Relaxed crystal structures

VMo9 (P4/m), relaxed in r2SCAN:
{"group": "P4/m", "cell": {"a": 7.007, "c": 3.136}, "sites": [["V", "1a", 0, 0, 0], ["Mo", "1d", 0.5, 0.5, 0.5], ["Mo", "4j", 0.1989, 0.3988, 0], ["Mo", "4k", 0.2971, 0.099, 0.5]]}

MoH (Fm-3m), relaxed in r2SCAN:
{"group": "Fm-3m", "cell": {"a": 4.115}, "sites": [["Mo", "4a", 0, 0, 0], ["H", "4b", 0.5, 0.5, 0.5]]}

Mo2H (P-3m1), relaxed in r2SCAN:
{"group": "P-3m1", "cell": {"a": 2.815, "c": 4.891}, "sites": [["Mo", "2d", "1/3", "2/3", 0.2588], ["H", "1a", 0, 0, 0]]}

Mo9H (I-4m2), relaxed in r2SCAN:
{"group": "I-4m2", "cell": {"a": 9.523, "c": 3.17}, "sites": [["Mo", "2a", 0, 0, 0], ["Mo", "8i", 0.3257, 0, 0.0097], ["Mo", "8g", 0.3333, 0.3333, 0], ["H", "2c", 0, 0.5, 0.25]]}

VMo3H4 (P63/mmc), relaxed in r2SCAN:
{"group": "P6_3/mmc", "cell": {"a": 5.728, "c": 4.781}, "sites": [["V", "2c", "1/3", "2/3", 0.25], ["Mo", "6h", 0.8326, 0.6652, 0.25], ["H", "2a", 0, 0, 0], ["H", "6g", 0.5, 0, 0]]}

VMo3H4 (P63/mmc), no spin, relaxed in r2SCAN:
{"group": "P6_3/mmc", "cell": {"a": 5.715, "c": 4.788}, "sites": [["V", "2c", "1/3", "2/3", 0.25], ["Mo", "6h", 0.8324, 0.6648, 0.25], ["H", "2a", 0, 0, 0], ["H", "6g", 0.5, 0, 0]]}
